Relaxed surfaces of Ca3MgNa2Ba4B6N12 (C2/m)

Miller indices refer to the conventional cell with roughly a = 10.0 Å, b = 11.0 Å, c = 7.5 Å, beta = 90.6°. A slab's termination, or an adsorbate's site, needn't be the most stable one. Unless it was free, the lattice is the bulk crystal's, which may come from another functional.

A (111) slab (12 B, 8 Ba, 6 Ca, 2 Mg, 24 N and 4 Na atoms), relaxed in r2SCAN with the first 24 atoms held:
56
Lattice="7.4797 0 0 0.6166 10.6568 0 0 0 24.8339" pbc="T T F"
Ca 6.406 10.61 10.739
B 0.34 2.627 10.759
B 4.08 2.627 10.759
Ca 2.371 5.302 10.779
Ba 6.091 5.29 10.753
B 0.648 7.956 10.759
B 4.388 7.956 10.759
Ba 2.685 10.621 10.766
N 7.497 1.639 11.601
N 0.562 8.97 11.635
N 4.005 3.643 11.655
N 4.108 6.981 11.654
N 5.058 0.068 13.179
N 1.65 5.398 13.244
Ca 0 0 13.399
B 3.74 0 13.399
Ba 2.022 2.67 13.386
Na 5.744 2.676 13.379
B 0.308 5.328 13.399
Mg 4.048 5.328 13.399
Na 2.353 7.981 13.419
Ba 6.075 7.987 13.412
N 6.446 5.258 13.554
N 3.038 10.588 13.619
N 5.724 5.256 7.937
Ba 6.155 2.494 8.034
B 4.376 5.201 7.994
Ba 2.817 7.931 7.979
N 2.118 10.532 8.122
N 3.032 5.172 8.16
Ca 0.642 5.284 8.212
B 0.774 10.478 8.155
N 6.9 10.479 8.3
Mg 4.79 10.588 8.445
Na 2.46 2.67 8.467
Na 6.472 8.071 8.487
N 4.197 1.651 9.79
N 0.618 3.561 9.798
N 0.781 7.01 9.772
N 4.623 8.901 9.792
N 4.051 3.854 14.887
N 4.073 6.799 14.899
N 7.543 1.559 15.08
N 0.647 9.161 15.147
B 3.84 2.779 15.664
B 4.116 7.882 15.696
B 7.839 8.044 15.83
B 7.537 2.642 15.875
Ca 5.914 5.241 15.878
Ca 2.56 10.602 15.927
N 3.495 1.683 16.319
N 7.457 6.905 16.374
N 4.202 9.006 16.392
Ba 5.536 0.086 16.535
Ba 2.063 5.381 16.464
N 7.535 3.75 16.594

A (100) slab (18 B, 12 Ba, 9 Ca, 3 Mg, 36 N and 6 Na atoms), relaxed in r2SCAN with the first 44 atoms held:
84
Lattice="7.5534 0 0 0 11.0483 0 0 0 30.947" pbc="T T F"
N 0.084 1.651 12.216
N 3.815 3.86 12.166
N 3.815 7.188 12.166
N 0.084 9.397 12.216
Na 1.851 5.524 12.922
Ca 5.612 5.524 12.942
Ca 1.878 0 12.962
Na 5.639 0 12.983
B 3.745 2.762 12.952
B 7.522 2.762 12.952
B 3.745 8.286 12.952
B 7.522 8.286 12.952
N 3.676 1.664 13.738
N 7.406 3.873 13.689
N 7.406 7.175 13.689
N 3.676 9.384 13.738
N 1.29 0 15.38
N 5.052 5.524 15.362
Mg 3.714 0 15.474
B 7.491 0 15.474
Ba 1.82 2.755 15.462
Ba 5.607 2.755 15.485
B 3.714 5.524 15.474
Ca 7.491 5.524 15.474
Ba 1.82 8.293 15.462
Ba 5.607 8.293 15.485
N 6.138 0 15.567
N 2.376 5.524 15.585
N 3.752 1.664 17.209
N 3.752 9.384 17.209
N 0.022 3.873 17.258
N 0.022 7.175 17.258
Na 1.788 0 17.964
Ca 5.55 0 17.985
B 3.682 2.762 17.995
B 7.459 2.762 17.995
Ca 1.815 5.524 18.005
Na 5.577 5.524 18.025
B 3.682 8.286 17.995
B 7.459 8.286 17.995
N 7.343 1.651 18.731
N 7.343 9.397 18.731
N 3.613 3.86 18.781
N 3.613 7.188 18.781
B 5.151 2.761 7.468
B 6.656 2.232 7.664
N 4.041 3.147 7.943
Ca 5.831 10.756 7.979
Na 5.203 5.257 8.199
N 7.488 1.564 8.354
N 7.17 9.219 8.832
N 3.822 6.787 9.181
Ba 5.537 7.959 9.772
Ba 1.99 2.702 9.901
N 5.046 0.03 10.072
Ba 1.754 8.194 10.182
B 3.719 11.035 10.315
N 6.334 5.301 10.416
N 2.403 0.004 10.543
B 0.128 5.327 10.473
N 1.464 5.317 10.535
Ca 7.541 10.914 10.521
Ba 5.674 2.708 10.659
Mg 3.464 5.635 10.86
Mg 3.964 5.635 20.087
Ba 1.753 2.708 20.288
N 5.024 0.004 20.404
N 5.964 5.317 20.412
Ca 7.44 10.914 20.426
N 1.093 5.301 20.531
B 7.3 5.327 20.474
B 3.709 11.035 20.632
Ba 5.673 8.194 20.765
N 2.382 0.03 20.875
Ba 5.438 2.702 21.046
Ba 1.89 7.959 21.175
N 3.606 6.787 21.766
N 0.258 9.219 22.115
N 7.493 1.564 22.593
Na 2.225 5.257 22.748
N 3.387 3.147 23.004
Ca 1.596 10.756 22.968
B 0.772 2.232 23.283
B 2.276 2.761 23.479

A (112) slab (24 B, 16 Ba, 12 Ca, 4 Mg, 48 N and 8 Na atoms), relaxed in r2SCAN with the first 54 atoms held:
112
Lattice="7.4797 0 0 1.2966 16.7646 0 0 0 30.5606" pbc="T T F"
Ba 2.022 2.538 12.271
Na 5.744 2.546 12.266
Ba 2.685 10.91 12.288
Ca 6.406 10.908 12.26
N 8.041 9.069 12.593
N 1.28 14.643 12.633
N 1.65 5.172 12.996
Mg 4.048 5.057 13.121
B 7.788 5.057 13.121
B 4.696 13.44 13.121
B 8.436 13.44 13.121
N 6.446 4.942 13.246
N 7.534 1.046 13.648
N 8.113 12.236 13.609
Na 2.353 7.569 13.975
Ba 6.075 7.576 13.97
Ca 2.987 15.972 13.982
Ba 6.707 15.969 13.953
N 3.988 2.939 14.257
N 4.622 14.122 14.29
N 5.675 10.249 14.612
B 3.708 1.732 14.799
B 7.448 1.732 14.799
B 4.356 10.115 14.799
Ca 8.096 10.115 14.799
N 3.038 9.98 14.986
N 3.428 0.526 15.341
N 4.091 6.108 15.307
Ba 2.005 4.26 15.644
Ca 5.726 4.258 15.615
Ba 2.638 12.653 15.627
Na 6.36 12.66 15.622
N 7.361 2.419 15.949
N 8.079 7.993 15.989
N 2.266 15.287 16.352
B 4.016 6.79 16.477
B 7.756 6.79 16.477
Mg 4.665 15.172 16.477
B 8.405 15.172 16.477
N 7.063 15.057 16.601
N 7.433 5.586 16.964
N 8.151 11.16 17.004
Na 1.673 0.919 17.331
Ba 5.395 0.927 17.326
Ca 2.307 9.322 17.338
Ba 6.027 9.319 17.309
N 3.942 7.472 17.646
N 4.605 13.054 17.612
N 4.995 3.599 17.967
B 3.676 3.465 18.154
Ca 7.416 3.465 18.154
B 4.325 11.847 18.154
B 8.065 11.847 18.154
N 2.358 3.331 18.341
Ca 0.734 6.302 8.038
B 4.508 6.922 7.995
N 5.849 7.071 8.004
N 3.159 6.846 8.193
Ba 2.644 9.202 8.749
N 3.993 2.882 9.001
Ca 5.535 1.452 9.117
Na 6.466 9.081 9.219
N 0.717 4.583 9.483
B 1.198 11.867 9.712
N 2.542 12.071 9.721
B 0.362 3.339 9.791
N 7.357 11.641 9.881
B 3.942 3.557 10.121
Mg 4.517 11.716 10.139
N 0.842 7.881 10.189
N 7.422 2.146 10.266
Ba 5.961 5.733 10.415
Ca 2.342 5.95 10.702
N 4.661 9.791 10.705
Ba 6.884 14.13 10.661
N 6.419 16.73 10.982
Na 3.088 14.258 11.061
B 5.084 16.644 11.248
N 3.929 4.254 11.281
B 4.419 8.583 11.303
B 0.696 8.462 11.395
Ca 0.087 0.198 11.468
N 3.811 16.476 11.62
N 4.132 7.449 11.923
N 4.842 12.817 11.908
N 4.712 16.002 18.384
N 4.075 10.682 18.803
Ca 6.509 14.43 18.794
Na 5.573 5.595 19.187
Ba 1.842 5.959 19.245
N 7.437 1.424 19.324
Ba 2.645 14.577 19.309
N 7.92 12.434 19.354
B 3.42 0.037 19.487
B 7.084 0.193 19.687
Mg 4.324 8.188 19.651
B 7.654 8.743 19.94
N 1.51 8.766 19.867
N 6.307 8.86 19.914
N 7.984 15.709 19.92
Na 2.133 10.938 20.052
N 7.382 4.316 20.384
N 3.412 0.821 20.542
Ca 1.871 2.586 20.517
Ba 6.026 11.215 20.635
N 3.87 6.783 20.946
Ba 5.432 2.481 21.139
N 3.487 4.187 21.346
B 3.791 5.466 21.258
B 7.532 5.196 21.394
N 7.808 6.166 22.252
Ba 2.037 7.656 22.571

A (010) slab (12 B, 8 Ba, 6 Ca, 2 Mg, 24 N and 4 Na atoms), relaxed in r2SCAN with the first 24 atoms held:
56
Lattice="7.5534 0 0 0.1256 10.0848 0 0 0 25.1973" pbc="T T F"
B 0 0 11.773
Mg 3.777 0 11.773
N 1.353 0.094 11.773
Ca 1.941 2.511 11.773
Na 5.702 2.491 11.773
N 2.502 4.931 11.773
Ca 0.063 5.042 11.773
B 3.839 5.042 11.773
N 5.177 5.154 11.773
Na 1.977 7.594 11.773
Ca 5.738 7.574 11.773
N 6.326 9.991 11.773
N 3.739 1.735 13.437
N 0.147 3.258 13.424
N 7.532 6.827 13.424
N 3.94 8.35 13.437
Ba 1.883 0.012 14.528
B 0.031 2.521 14.535
B 3.808 2.521 14.535
Ba 5.733 5.031 14.542
Ba 1.946 5.054 14.542
B 0.094 7.564 14.535
B 3.871 7.564 14.535
Ba 5.796 10.073 14.528
N 0.028 1.665 8.223
N 7.651 8.42 8.223
N 3.809 3.298 8.425
N 3.87 6.787 8.425
Ba 5.629 0.063 8.693
Ba 5.741 4.984 8.699
Ba 1.938 5.101 8.699
Ba 2.05 10.022 8.693
B 0.098 2.49 9.252
B 7.581 7.595 9.252
B 3.773 2.462 9.453
B 3.906 7.622 9.453
N 0.168 3.365 10.261
N 7.511 6.72 10.261
N 3.732 1.56 10.437
N 3.947 8.524 10.437
N 7.478 1.815 15.713
N 3.874 3.297 15.676
N 3.805 6.788 15.676
N 0.201 8.27 15.713
Mg 3.839 5.042 17.039
Na 1.917 2.633 17.083
Ca 5.627 2.561 17.112
Ca 2.052 7.523 17.112
Na 5.762 7.452 17.083
Ca 0 0 17.253
N 6.259 4.899 17.251
B 0.063 5.042 17.324
N 1.42 5.186 17.251
N 5.125 0.175 17.406
N 2.553 9.91 17.406
B 3.777 0 17.467
